Relaxed point defects in SnF2 (P212121)

Each is one defect in a periodic cell, named by the atoms that it adds and removes. Nearby atoms may have rearranged, and its site needn't be the most stable one. Unless it was free, the lattice is the bulk crystal's, which may come from another functional.

One F vacancy (F31Sn16, charge +1), loosely relaxed in r2SCAN:
47
Lattice="0 5.1643 -8.5841 0 5.1643 8.5841 9.886 5.1643 0" pbc="T T T"
Sn 3.758 7.757 -7.528
F 6.921 8.952 -6.802
F 2.974 6.424 -6.119
Sn 1.211 5.165 -5.338
F 0.209 3.204 -4.596
F 5.159 8.4 -4.514
F 2.728 4.461 -4.086
F 7.648 9.728 -4.043
Sn 3.655 7.703 -3.265
Sn 8.599 7.759 -3.244
Sn 8.27 12.805 -2.79
F 5.414 6.583 -2.38
F 5.505 11.669 -2.38
F 0.305 6.619 -2.337
F 4.393 3.942 -1.809
F 4.341 9.125 -1.832
F 9.34 9.135 -1.836
Sn 1.285 5.181 -1.099
Sn 6.133 10.169 -1.056
Sn 6.18 5.196 -1.037
F 7.547 12.304 -0.555
F 2.3 1.912 -0.282
F 2.301 7.125 -0.315
F 7.216 7.095 -0.276
F 4.73 5.845 0.309
F 9.684 5.864 0.276
F 4.792 10.985 0.308
F 9.856 10.982 0.398
Sn 3.737 7.804 1.024
Sn 8.672 7.761 1.076
Sn 8.774 12.965 1.078
F 1.942 3.853 1.749
F 6.811 8.948 1.749
F 1.931 9.008 1.796
F 7.925 11.526 2.313
F 2.884 6.435 2.43
F 7.908 6.369 2.429
Sn 1.224 5.268 3.1
Sn 6.152 5.158 3.191
Sn 6.284 10.271 3.285
F 5.271 8.355 4.137
F 7.91 9.486 4.334
F 2.559 4.416 4.461
Sn 3.704 7.727 5.367
F 0.479 6.562 6.126
F 9.247 9.136 6.84
Sn 1.248 5.192 7.507

One F vacancy (F31Sn16, charge -1), relaxed in r2SCAN:
47
Lattice="0 5.1643 -8.5841 0 5.1643 8.5841 9.886 5.1643 0" pbc="T T T"
F 6.852 9.032 -6.765
F 3.053 6.361 -6.133
Sn 1.209 5.231 -5.326
F 5.019 8.444 -4.627
F 0.299 3.308 -4.514
F 2.73 4.558 -4.067
F 7.628 9.561 -4.084
Sn 8.696 7.679 -3.272
Sn 3.661 7.72 -3.214
F 0.733 6.422 -2.511
F 5.544 6.507 -2.539
F 4.431 3.958 -1.911
F 4.496 9.084 -1.887
F 9.384 9.054 -1.852
Sn 6.203 5.122 -1.11
Sn 6.252 10.409 -1.097
Sn 1.236 5.136 -0.959
Sn 1.33 10.292 -1.025
F 7.258 7.107 -0.262
F 2.228 1.953 -0.21
F 7.045 12.341 -0.196
F 2.156 7.033 -0.09
F 9.461 11.049 0.077
F 4.724 5.868 0.175
F 4.7 11.001 0.187
F 9.686 5.82 0.257
Sn 8.641 12.96 1.01
Sn 3.739 2.618 1.071
Sn 8.729 7.745 1.053
Sn 3.736 7.813 1.073
F 6.953 8.986 1.842
F 1.933 9.051 1.833
F 2 3.675 2.015
F 7.943 6.377 2.414
F 7.891 11.608 2.421
F 3.26 6.647 2.652
Sn 6.11 10.351 3.209
Sn 6.143 5.205 3.266
Sn 0.778 4.694 3.461
F 5.161 8.427 4.001
F 7.582 9.751 4.545
F 2.452 4.399 4.79
Sn 8.908 7.789 5.063
Sn 3.625 7.726 5.25
F 5.407 6.512 6.068
F 0.595 6.508 6.168
F 9.518 9.109 6.681

One F vacancy (F31Sn16, charge -2, atomic moments summing to 0.5 μB), loosely relaxed in r2SCAN:
47
Lattice="0 5.1643 -8.5841 0 5.1643 8.5841 9.886 5.1643 0" pbc="T T T"
F 6.869 9.179 -6.908
F 3.04 6.372 -6.108
Sn 1.196 5.214 -5.351
F 5.093 8.447 -4.699
F 0.332 3.198 -4.647
F 7.696 9.553 -4.244
F 2.72 4.484 -4.111
Sn 8.729 7.668 -3.333
Sn 3.659 7.783 -3.322
Sn 8.954 12.962 -3.344
F 5.576 6.463 -2.564
F 0.831 6.503 -2.45
F 9.483 9.221 -2.124
F 4.316 3.917 -1.918
F 4.544 9.087 -1.95
F 9.403 14.203 -1.532
Sn 6.17 5.102 -1.096
Sn 6.286 10.403 -1.114
Sn 1.225 5.123 -0.931
Sn 1.327 10.286 -0.95
F 2.309 1.924 -0.207
F 7.051 12.341 -0.195
F 7.131 6.904 -0.129
F 2.101 7.033 -0.031
F 9.396 11.057 0
F 4.612 5.819 0.155
F 4.761 10.909 0.191
F 0.005 0.608 0.539
Sn 3.75 7.802 1.03
Sn 8.645 12.972 1.017
Sn 3.765 2.65 1.111
Sn 8.744 7.834 1.059
F 1.966 9.129 1.749
F 6.941 9.035 1.814
F 2.107 3.679 1.964
F 7.76 11.668 2.431
F 7.984 6.485 2.486
F 3.257 6.752 2.679
Sn 6.202 5.278 3.204
Sn 6.05 10.342 3.229
Sn 0.524 4.521 3.448
F 5.154 8.384 4.024
F 7.557 9.744 4.521
F 2.556 4.346 4.63
Sn 3.592 7.672 5.236
F 5.41 6.513 6.077
F 0.453 6.599 6.426

One Sn vacancy (F32Sn15, charge -2), loosely relaxed in r2SCAN:
47
Lattice="0 5.1643 -8.5841 0 5.1643 8.5841 9.886 5.1643 0" pbc="T T T"
Sn 3.773 7.838 -7.411
F 6.833 8.938 -6.648
F 3.299 6.702 -5.79
F 9.717 8.137 -4.909
F 5.258 8.459 -4.398
F 7.602 9.819 -4.021
Sn 3.597 7.727 -3.306
Sn 8.512 7.753 -3.318
Sn 8.688 12.808 -3.176
F 2.528 4.568 -3.137
F 5.455 11.596 -2.478
F 5.314 6.34 -2.444
F 0.525 6.516 -2.33
F 9.361 9.179 -2.015
F 4.395 9.031 -1.742
F 4.552 3.713 -1.556
Sn 1.349 5.023 -1.122
Sn 6.264 5.141 -1.015
Sn 6.224 10.334 -1.042
F 2.662 6.889 -0.709
F 7.204 7.163 -0.286
F 7.328 12.207 -0.32
F 2.285 1.82 -0.048
F 9.65 5.892 0.107
F 4.813 11.041 0.336
F 4.902 5.789 0.391
F 0.014 5.972 0.43
F 1.835 9.032 0.757
Sn 3.632 7.873 0.865
Sn 8.701 7.737 1.043
Sn 8.797 12.948 1.127
F 1.901 3.813 1.833
F 6.859 8.871 1.937
F 2.671 6.547 2.207
F 7.954 6.323 2.357
F 7.94 11.473 2.374
Sn 1.164 5.193 3.215
Sn 6.102 5.208 3.249
Sn 6.167 10.352 3.261
F 0.281 3.175 4.128
F 4.968 8.579 4.161
F 2.839 4.593 4.331
F 7.634 9.631 4.569
Sn 3.533 7.856 5.495
F 0.369 6.652 6.038
F 9.377 9.033 6.809
Sn 1.312 5.185 7.462

One Sn vacancy (F32Sn15, charge -1, atomic moments summing to 0.8 μB), loosely relaxed in r2SCAN:
47
Lattice="0 5.1643 -8.5841 0 5.1643 8.5841 9.886 5.1643 0" pbc="T T T"
F 6.909 8.884 -6.564
F 3.254 6.844 -5.748
F 9.581 8.106 -5.008
F 5.32 8.467 -4.339
F 7.659 9.856 -3.951
Sn 8.485 7.747 -3.324
Sn 3.618 7.751 -3.334
F 2.348 4.517 -2.825
F 5.324 6.343 -2.426
F 0.521 6.533 -2.355
F 5.434 11.605 -2.429
F 9.459 9.16 -1.942
F 4.369 9.055 -1.724
F 4.543 3.721 -1.51
Sn 1.224 5.079 -1.164
Sn 6.287 5.16 -1.011
Sn 6.219 10.33 -0.973
F 2.633 6.577 -0.641
F 7.229 7.166 -0.297
F 7.273 12.223 -0.304
F 2.371 1.947 -0.142
F 9.696 5.934 0.083
F 0.001 5.846 0.312
F 4.964 5.789 0.44
F 4.815 11.033 0.408
F 1.801 8.887 0.566
Sn 3.638 7.82 0.822
Sn 8.706 7.73 1.064
Sn 3.819 2.737 1.173
Sn 8.721 12.979 1.176
F 1.935 3.961 1.655
F 6.809 8.8 1.981
F 7.978 6.267 2.341
F 2.706 6.618 2.271
F 7.906 11.401 2.308
Sn 1.181 5.207 3.166
Sn 6.132 10.333 3.238
Sn 6.157 5.214 3.293
F 0.272 3.19 4.071
F 2.864 4.557 4.251
F 4.954 8.601 4.251
F 7.652 9.684 4.552
Sn 8.641 7.756 5.35
Sn 3.615 7.738 5.597
F 0.369 6.666 5.923
F 9.423 9.093 6.751
Sn 1.326 5.223 7.408

One interstitial F atom (F33Sn16, charge -1), relaxed in r2SCAN:
49
Lattice="0 5.1643 -8.5841 0 5.1643 8.5841 9.886 5.1643 0" pbc="T T T"
F 1.912 6.039 -7.517
Sn 3.466 7.502 -7.537
F 6.863 8.914 -6.659
F 3.212 6.543 -5.43
Sn 1.335 5.228 -5.263
Sn 6.148 10.325 -5.307
F 0.107 3.208 -4.665
F 5.178 8.47 -4.417
F 7.648 9.722 -4.004
F 2.509 4.558 -3.581
Sn 8.653 7.717 -3.253
Sn 3.652 7.71 -3.185
F 5.492 6.392 -2.563
F 0.482 6.509 -2.469
F 5.422 11.603 -2.422
F 4.55 3.839 -1.872
F 9.55 9.016 -1.865
F 4.503 9.06 -1.752
Sn 6.22 5.124 -1.066
F 2.468 2.138 -1.012
Sn 1.311 5.227 -1.029
Sn 6.211 10.28 -1.013
F 9.462 6.121 -0.291
F 6.957 7.169 -0.192
F 7.137 12.285 -0.17
F 2.179 7.244 -0.127
F 4.612 5.721 0.112
F 9.597 11.041 0.197
F 4.694 10.804 0.334
Sn 8.594 7.795 0.972
Sn 8.691 12.964 1.043
Sn 3.822 7.649 1.106
F 1.724 3.646 1.765
F 6.893 9.031 1.888
F 3.033 6.117 2.307
F 7.952 6.323 2.323
F 2.363 8.831 2.378
F 8.057 11.605 2.485
Sn 1.17 5.127 3.177
Sn 6.161 10.424 3.278
F 0.17 3.226 4.026
F 5.153 8.568 4.015
F 2.667 4.414 4.466
F 7.64 9.71 4.594
Sn 3.642 7.74 5.317
Sn 8.579 7.724 5.335
F 0.568 6.388 5.736
F 9.326 9.014 6.748
Sn 1.296 5.292 7.431

One interstitial Sn atom (F32Sn17, charge +2), loosely relaxed in r2SCAN:
49
Lattice="0 5.1643 -8.5841 0 5.1643 8.5841 9.886 5.1643 0" pbc="T T T"
F 6.913 8.88 -6.598
F 3.269 6.358 -6.299
Sn 1.056 5.147 -5.043
F 9.784 8.52 -4.662
F 4.866 8.676 -4.615
F 7.471 9.778 -3.893
F 2.38 4.51 -3.569
Sn 8.438 7.817 -3.194
Sn 3.682 7.885 -3.066
F 0.533 6.61 -2.408
F 5.461 6.668 -2.449
F 4.558 4.027 -1.889
F 9.46 9.128 -1.928
F 4.505 9.349 -1.772
Sn 6.365 5.198 -1.228
Sn 6.586 10.52 -1.191
Sn 1.312 5.223 -1.043
F 7.404 12.432 -0.405
F 2.826 1.929 -0.2
F 9.508 6.039 -0.243
F 2.511 7.097 -0.146
F 6.992 7.17 -0.149
F 4.815 5.574 0.241
F 9.694 11.062 0.259
F 5.242 11.122 0.386
Sn 3.288 10.185 0.538
Sn 8.639 7.794 0.995
Sn 8.768 12.955 1.123
Sn 3.836 3.109 1.333
Sn 4.083 7.294 1.255
F 1.875 3.575 1.985
F 6.918 8.86 2.034
F 8.111 6.239 2.347
F 2.064 8.982 2.303
F 3.067 5.911 2.433
F 7.972 11.509 2.409
Sn 1.005 5.168 3.154
Sn 6.23 5.285 3.159
Sn 6.132 10.372 3.243
F 9.816 8.453 3.82
F 4.904 8.504 3.946
F 7.434 9.608 4.703
F 2.181 4.552 4.806
Sn 8.491 7.64 5.196
Sn 3.684 7.758 5.47
F 0.407 6.523 5.661
F 5.616 6.677 6.111
F 9.227 9.103 6.538
Sn 0.968 5.114 7.037

Sn in place of one F atom (F31Sn17, charge +1), loosely relaxed in r2SCAN:
48
Lattice="0 5.1643 -8.5841 0 5.1643 8.5841 9.886 5.1643 0" pbc="T T T"
Sn 3.789 7.517 -7.443
F 6.798 8.978 -6.816
F 2.866 5.859 -6.543
Sn 0.943 4.952 -5.83
F 0.034 3.044 -4.84
F 5.071 8.581 -4.439
F 7.711 9.665 -4.203
F 2.156 4.681 -3.999
Sn 8.541 7.702 -3.375
Sn 3.59 7.911 -3.164
Sn 0.847 5.813 -2.654
F 5.298 6.627 -2.392
F 9.557 9.185 -2.248
F 4.225 4.108 -1.683
F 4.402 9.196 -1.741
Sn 6.282 10.367 -1.203
Sn 6.197 5.26 -1.087
F 2.398 1.933 -0.432
F 7.265 12.285 -0.396
F 7.106 7.224 -0.303
Sn 1.818 5.044 -0.085
F 2.598 7.054 -0.113
F 9.568 5.966 0.062
F 9.764 11.192 0.157
F 4.995 10.871 0.343
F 4.879 5.797 0.445
Sn 8.665 7.862 0.951
Sn 8.672 12.976 0.975
Sn 3.99 7.779 1.33
F 2.007 8.504 1.999
F 6.932 8.986 1.978
F 7.981 6.442 2.305
F 7.91 11.591 2.35
F 3.323 6.269 2.654
F 2.433 3.224 2.85
Sn 6.077 10.496 3.128
Sn 1.398 5.043 3.155
Sn 6.179 5.238 3.153
F 9.686 8.505 3.638
F 4.999 8.683 4.156
F 7.497 9.914 4.581
F 2.49 4.736 4.993
Sn 8.314 7.924 5.081
Sn 3.589 7.839 5.481
F 0.47 6.533 6.003
F 5.31 6.679 6.223
F 9.418 9.028 6.483
Sn 1.212 5.189 7.399

Sn in place of one F atom (F31Sn17, charge +3), loosely relaxed in r2SCAN:
48
Lattice="0 5.1643 -8.5841 0 5.1643 8.5841 9.886 5.1643 0" pbc="T T T"
Sn 3.852 7.5 -7.46
F 7.028 9.198 -7.04
F 2.947 6.373 -5.963
Sn 0.998 5.103 -5.674
F 0.291 3.132 -4.717
F 5.375 8.315 -4.507
F 7.843 9.71 -4.37
F 0.336 7.799 -4.104
F 2.031 5.04 -3.739
Sn 8.593 7.805 -3.407
Sn 3.828 7.882 -3.292
Sn 1.388 6.607 -2.372
F 5.263 6.584 -2.362
F 9.189 9.28 -1.97
F 4.36 9.203 -1.853
F 4.073 4.023 -1.713
Sn 6.034 5.042 -1.082
Sn 6.242 10.316 -1.076
F 2.595 7.067 -0.474
Sn 0.952 4.168 -0.4
F 7.034 6.958 -0.202
F 7.229 12.141 -0.207
F 2.262 1.727 -0.139
F 9.536 5.764 0.233
F 4.759 5.619 0.447
F 4.81 10.801 0.431
F 9.786 10.822 0.673
Sn 8.57 7.703 0.872
Sn 8.765 12.926 0.971
Sn 3.869 7.682 1.058
F 7.013 9.192 1.469
F 2.132 8.989 1.694
F 1.772 3.827 1.76
F 2.777 6.384 2.333
F 7.899 6.747 2.535
F 7.904 11.845 2.535
Sn 6.261 10.406 3.047
Sn 6.206 5.176 3.077
Sn 1.275 5.225 3.278
F 7.972 9.57 4.028
F 2.986 4.475 4.311
F 5.419 8.592 4.358
Sn 8.204 7.882 5.25
Sn 3.743 7.799 5.351
F 0.499 6.79 6.307
F 5.232 6.686 6.402
F 9.13 9.224 6.583
Sn 1.102 5.15 7.425

Sn in place of one F atom (F31Sn17, charge +2, atomic moments summing to 0.6 μB), loosely relaxed in r2SCAN:
48
Lattice="0 5.1643 -8.5841 0 5.1643 8.5841 9.886 5.1643 0" pbc="T T T"
Sn 3.87 7.529 -7.485
F 6.905 8.923 -6.807
F 2.876 6.169 -6.242
Sn 0.916 5.17 -5.721
F 9.82 8.368 -4.899
F 5.025 8.45 -4.581
F 7.518 9.714 -4.081
F 2.059 4.637 -3.823
Sn 8.508 7.745 -3.385
Sn 3.638 7.778 -3.194
Sn 0.813 5.818 -2.463
F 5.453 6.62 -2.496
F 9.514 9.222 -2.199
F 4.325 4.069 -1.867
F 4.378 9.144 -1.82
Sn 6.276 10.264 -1.189
Sn 6.249 5.238 -1.14
F 2.487 1.844 -0.39
F 7.237 7.112 -0.35
F 2.604 7.305 -0.372
F 7.502 12.02 -0.385
Sn 2.262 5.135 0.122
F 4.808 5.921 0.214
F 9.786 5.826 0.345
F 4.927 10.89 0.332
F 0.353 5.839 0.786
Sn 8.672 7.806 1.02
Sn 8.782 12.884 1.058
Sn 3.898 7.958 1.168
F 1.969 8.842 1.848
F 6.91 8.994 1.882
F 2.876 6.251 1.995
F 1.838 3.772 2.082
F 7.889 6.423 2.389
F 7.959 11.547 2.451
Sn 6.096 5.161 3.09
Sn 6.091 10.447 3.138
Sn 0.99 5.145 3.441
F 9.796 8.423 3.896
F 5.008 8.56 4.032
F 7.509 9.793 4.589
F 2.532 4.497 4.744
Sn 8.279 7.868 5.262
Sn 3.663 7.745 5.429
F 0.408 6.561 6.146
F 5.385 6.638 6.241
F 9.344 9.025 6.63
Sn 1.25 5.161 7.444
